Relaxed surfaces of Te7Rh2La9 (Immm)

Miller indices refer to the conventional cell with roughly a = 13.7 Å, b = 4.5 Å, c = 19.1 Å. A slab's termination, or an adsorbate's site, needn't be the most stable one. Unless it was free, the lattice is the bulk crystal's, which may come from another functional.

A (310) slab (36 La, 8 Rh and 28 Te atoms), relaxed in r2SCAN+rVV10:
72
Lattice="13.5184 0 0 0.1481 13.5176 0 0 0 25.5853" pbc="T T F"
Te 13.388 4.461 7.744
Te 4.607 13.339 7.744
Te 8.909 4.408 7.782
Te 13.605 8.811 7.837
Te 4.506 8.86 7.782
Te 8.96 13.507 7.837
Te 13.483 13.336 7.92
La 11.172 2.132 8.139
La 10.91 6.996 8.091
La 7.115 10.833 8.091
La 11.146 11.024 8.146
La 2.254 11.148 8.139
La 2.145 2.122 8.195
La 6.233 2.548 8.205
La 2.616 6.204 8.205
Rh 9.043 8.945 8.242
La 6.738 6.665 8.614
Rh 4.262 4.216 8.788
Rh 2.476 2.449 10.86
La 4.219 0.331 11.053
La 0.378 4.215 11.053
La 8.988 8.89 11.105
Te 11.241 2.332 11.209
La 8.953 4.66 11.176
Te 11.48 6.65 11.19
La 4.758 8.901 11.176
La 13.602 9.036 11.162
Te 2.455 11.215 11.209
Te 6.775 11.406 11.19
La 9.184 13.502 11.162
Te 6.813 2.241 11.302
Te 2.315 6.788 11.302
Rh 6.833 6.758 11.302
Te 11.384 11.26 11.25
La 0.087 0.086 11.424
La 4.733 4.681 11.573
La 2.193 2.169 14.012
La 6.839 6.764 14.161
Rh 0.093 0.092 14.284
Te 4.61 0.062 14.283
Te 0.112 4.609 14.283
Te 9.208 9.108 14.335
Te 8.964 0.2 14.395
La 11.491 2.19 14.41
Te 9.203 4.518 14.377
La 11.408 6.865 14.423
Te 0.299 8.961 14.395
Te 4.619 9.153 14.377
La 6.99 11.332 14.423
La 2.316 11.467 14.41
La 6.548 2.635 14.532
La 2.706 6.519 14.532
La 11.604 11.477 14.48
Rh 4.45 4.401 14.725
Rh 2.663 2.634 16.797
La 0.187 0.185 16.971
Rh 11.549 11.423 17.343
La 4.309 0.646 17.38
La 0.693 4.302 17.38
La 4.78 4.728 17.39
La 9.272 4.718 17.446
La 4.819 9.22 17.446
La 9.446 9.343 17.44
La 13.477 9.535 17.495
La 9.682 13.371 17.495
Te 11.632 6.86 17.749
Te 7.109 7.031 17.665
Te 6.987 11.557 17.749
Te 7.056 2.389 17.841
Te 11.535 2.442 17.803
Te 2.466 7.029 17.841
Te 2.568 11.508 17.803

A (001) slab (18 La, 4 Rh and 14 Te atoms), relaxed in r2SCAN+rVV10:
36
Lattice="4.5001 0 0 0 13.6837 0 0 0 31.7635" pbc="T T F"
Te 0 0 7.765
Te 0 4.551 7.807
Te 0 9.133 7.807
La 2.25 6.842 8.087
La 2.25 2.27 8.555
La 2.25 11.413 8.555
La 0 0 11.051
Rh 2.25 2.172 11.06
Te 2.25 6.842 11.137
Rh 2.25 11.511 11.06
La 0 4.368 11.157
La 0 9.316 11.157
La 2.25 2.276 13.919
La 2.25 11.408 13.919
Te 0 0 14.286
La 2.25 6.842 14.28
Te 0 4.552 14.448
Te 0 9.132 14.448
Te 2.25 2.29 17.315
Te 2.25 11.394 17.315
La 0 0 17.483
Te 2.25 6.842 17.477
La 0 4.566 17.844
La 0 9.118 17.844
Te 0 0 20.627
La 2.25 2.474 20.607
La 2.25 11.209 20.607
Rh 0 4.67 20.703
La 2.25 6.842 20.712
Rh 0 9.014 20.703
La 0 4.571 23.209
La 0 9.112 23.209
La 0 0 23.677
Te 2.25 2.291 23.957
Te 2.25 6.842 23.998
Te 2.25 11.393 23.957

A (211) slab (27 La, 6 Rh and 21 Te atoms), relaxed in r2SCAN+rVV10 with the first 21 atoms held:
54
Lattice="11.9267 0 0 2.3791 13.3075 0 0 0 26.6208" pbc="T T F"
La 7.147 1.255 11.34
La 7.577 5.437 11.424
La 8.008 9.618 11.508
Te 5.029 3.608 12.044
Te 6.753 12.571 12.016
Rh 5.899 8.002 12.09
La 3.674 6.509 12.563
La 2.49 1.787 12.662
La 4.249 10.537 12.782
Te 0.9 4.521 13.237
Te 0 0 13.268
Te 13.406 8.787 13.3
La 10.057 2.771 13.754
La 11.815 11.521 13.874
La 10.631 6.798 13.974
Rh 8.407 5.306 14.447
Te 7.552 0.736 14.521
Te 9.277 9.699 14.492
La 6.298 3.689 15.028
La 6.728 7.871 15.112
La 7.159 12.053 15.197
La 8.425 6.941 7.935
Te 7.408 9.936 8.23
Te 5.9 1.284 8.291
Rh 6.764 5.567 8.642
La 4.241 3.83 9.046
La 5.919 12.677 9.057
Te 1.624 1.956 9.375
Te 2.246 6.365 9.45
La 5.036 8.095 9.412
Te 3.228 10.944 9.496
La 10.938 0.314 10.348
La 12.733 9.11 10.347
La 11.523 4.296 10.359
Te 10.133 7.257 10.665
Te 10.79 11.609 10.74
Rh 9.485 2.9 10.889
Rh 4.926 10.426 15.713
Te 3.502 1.66 15.809
Te 4.156 5.992 15.808
La 1.587 4.155 16.205
La 3.31 12.95 16.197
La 2.543 8.787 16.277
Te 11.094 2.311 17.061
Te 11.975 6.833 17.124
La 9.26 5.072 17.155
Te 12.612 11.263 17.192
La 8.427 0.599 17.469
La 9.948 9.359 17.53
Rh 7.606 7.707 17.803
La 5.846 10.153 18.181
Te 6.85 3.273 18.296
Te 8.373 12.065 18.345
La 5.82 6.305 18.564

A (211) slab (54 La, 12 Rh and 42 Te atoms), relaxed in r2SCAN+rVV10 with the first 42 atoms held:
108
Lattice="13.5184 0 0 -4.1979 23.4812 0 0 0 26.7049" pbc="T T F"
La 2.641 6.19 11.424
La 0.542 17.931 11.424
La 6.833 6.502 11.508
La 4.734 18.243 11.508
La 11.026 6.815 11.592
La 8.927 18.555 11.592
Te 0.193 8.569 12.1
Te 4.585 8.689 12.129
Te -1.906 20.31 12.1
Te 2.486 20.43 12.129
Rh 9.063 8.606 12.174
Rh 6.964 20.347 12.174
La 7.203 10.533 12.647
La 5.104 22.274 12.647
La 2.345 10.868 12.746
La 0.246 22.608 12.746
La 11.268 10.677 12.866
La 9.169 22.417 12.866
Te 6.855 1.174 13.321
Te 4.756 12.914 13.321
Te 2.247 1.264 13.352
Te 11.157 1.354 13.384
Te 0.148 13.005 13.352
Te 9.058 13.095 13.384
La 4.645 3.592 13.839
La 2.547 15.333 13.839
La 0.05 3.401 13.959
La -2.049 15.142 13.959
La 8.711 3.736 14.058
La 6.612 15.476 14.058
Rh 6.85 5.663 14.531
Rh 4.752 17.403 14.531
Te 11.329 5.58 14.576
Te 2.202 5.7 14.605
Te 9.23 17.32 14.576
Te 0.103 17.44 14.605
La 4.888 7.454 15.112
La 2.789 19.195 15.112
La 9.08 7.767 15.197
La 6.981 19.507 15.197
La -0.246 8.079 15.281
La -2.345 19.819 15.281
La 6.382 17.646 8.02
La 8.518 5.914 8.06
Te 2.402 7.411 8.283
Te 11.306 7.473 8.323
Te 9.163 19.164 8.316
La 4.724 5.254 8.434
Te 0.349 19.133 8.369
Rh 4.733 19.037 8.717
Rh 6.824 7.42 8.837
La 4.79 9.437 9.101
La -1.926 21.146 9.139
La 2.567 21.21 9.116
La 0.148 9.464 9.157
Te 2.425 11.722 9.445
Te 0.294 23.47 9.444
Te 8.972 0.106 9.508
La 9.111 9.534 9.478
Te 6.851 11.917 9.525
La 6.935 21.172 9.488
Te -1.982 11.806 9.582
Te -4.129 23.466 9.563
La 11.376 2.071 10.422
La 2.369 2.238 10.423
La 6.624 2.254 10.351
La 9.276 13.835 10.425
La 0.344 14.041 10.427
La 4.336 14.139 10.44
Te 9.126 4.301 10.8
Te -0.032 4.422 10.813
Te 6.985 16.047 10.762
Te -2.116 16.164 10.825
Rh 4.603 4.281 10.894
Rh 2.585 15.912 10.959
Rh 11.23 10.098 15.746
Rh 9.211 21.728 15.811
Te 2.413 9.845 15.88
Te 6.83 9.963 15.942
Te 0.328 21.587 15.892
Te 4.688 21.708 15.905
La 2.125 0.29 16.282
La 6.636 0.457 16.283
La 9.479 11.87 16.265
La -0.048 11.968 16.278
La 4.538 12.174 16.28
La 11.389 0.275 16.354
Te 4.426 2.543 17.142
Te 2.278 14.203 17.123
Te 9.04 2.422 17.197
La 6.88 4.838 17.217
Te 6.964 14.092 17.18
La 4.703 16.476 17.227
Te 0.002 2.539 17.26
Te -2.129 14.287 17.259
La 0.148 16.546 17.548
La 11.247 4.8 17.589
La 2.223 4.863 17.566
La 9.025 16.573 17.604
Rh 6.991 18.589 17.868
Rh 9.081 6.973 17.988
Te -0.053 6.876 18.336
La 9.091 20.756 18.271
Te 4.651 6.846 18.389
Te 2.509 18.536 18.382
Te -2.106 18.599 18.422
La 5.296 20.096 18.645
La 7.433 8.364 18.685

A (211) slab (27 La, 6 Rh and 21 Te atoms), relaxed in r2SCAN+rVV10 with the first 23 atoms held:
54
Lattice="11.9267 0 0 2.3791 13.3075 0 0 0 27.2518" pbc="T T F"
La 11.815 11.521 11.409
La 10.631 6.798 11.508
Rh 8.407 5.306 11.981
Te 9.277 9.699 12.027
Te 7.552 0.736 12.055
La 6.298 3.689 12.563
La 6.728 7.871 12.647
La 7.159 12.053 12.731
Te 3.525 1.698 13.239
Te 4.18 6.042 13.267
Rh 5.05 10.436 13.313
La 2.826 8.944 13.786
La 1.641 4.221 13.885
La 3.4 12.971 14.005
Te 11.078 2.434 14.491
Te 11.978 6.955 14.46
Te 12.557 11.221 14.523
La 9.208 5.205 14.977
La 8.587 0.648 15.097
La 9.782 9.232 15.197
Te 6.703 3.171 15.744
Rh 7.558 7.74 15.67
Te 8.428 12.134 15.715
La 10.706 4.332 8.183
Te 9.977 7.4 8.151
La 6.984 1.516 9.103
La 7.254 5.843 9.063
La 7.776 9.549 9.182
Te 4.791 3.741 9.262
Te 6.722 12.599 9.378
Rh 8.673 3.785 9.691
Rh 5.813 8.199 9.887
La 2.543 1.782 10.326
La 3.486 6.524 10.25
La 4.207 10.677 10.528
Te 11.888 -0.001 10.589
Te 0.846 4.507 10.657
Te 13.376 8.885 10.69
La 10.205 2.583 11.525
La 5.701 10.51 16.107
La 5.313 6.063 16.344
La 3.891 1.176 16.363
Rh 4.158 13.056 16.852
Te 2.675 4.102 17.055
Te 3.411 8.565 17.152
La 12.139 2.002 17.406
La 12.771 6.727 17.413
La 13.678 11.315 17.438
Te 10.389 4.804 18.163
La 8.466 7.432 18.204
Te 11.098 9.328 18.24
Te 9.435 0.454 18.327
La 7.85 3.171 18.6
Te 6.183 5.652 19.467

A (110) slab (27 La, 6 Rh and 21 Te atoms), relaxed in r2SCAN+rVV10:
54
Lattice="11.9267 0 0 -3.228 11.4816 0 0 0 27.0988" pbc="T T F"
Te 4.365 0.319 7.751
Te -0.875 4.288 7.751
La 8.182 6.385 7.997
La 3.933 9.604 7.997
Rh 5.989 7.906 8.245
La 1.856 2.45 8.459
Te 6.842 3.777 9.045
Te 1.784 7.609 9.045
Te 8.682 11.46 9.287
La 9.521 2.049 9.425
La -0.604 9.721 9.425
La 4.491 5.927 9.751
La 4.936 1.726 10.658
Rh 2.632 3.474 10.659
La 0.326 5.219 10.658
Te 9.622 7.255 10.655
La 6.831 9.017 10.713
Te 4.379 11.227 10.655
La 7.552 5.142 12.06
La 2.906 8.661 12.06
Te 10.216 3.191 12.198
Rh 5.2 6.863 12.242
Te 0.307 10.698 12.198
La 1.014 1.338 12.318
La 8.566 0.782 13.549
Te 6.043 2.694 13.549
La 3.5 4.62 13.549
Te 0.958 6.546 13.549
La -1.566 8.458 13.549
Te 7.85 10.361 13.549
La 5.987 7.902 14.781
Rh 1.801 2.377 14.856
Te 8.712 6.049 14.901
Te 3.466 10.024 14.901
La 4.095 0.579 15.039
La -0.551 4.099 15.039
La 0.169 0.224 16.386
Te 9.305 1.986 16.443
La 6.675 4.022 16.44
Rh 4.369 5.767 16.44
La 2.065 7.514 16.44
Te -0.607 9.495 16.443
La 2.51 3.313 17.348
La 9.406 7.191 17.674
La 4.377 11.001 17.674
Te 7.017 9.262 17.812
Te 5.217 1.631 18.054
Te 0.158 5.464 18.054
La 5.145 6.791 18.64
Rh 1.011 1.335 18.853
La 10.746 2.855 19.102
La -0.16 11.118 19.102
Te 7.875 4.952 19.348
Te 2.636 8.922 19.348
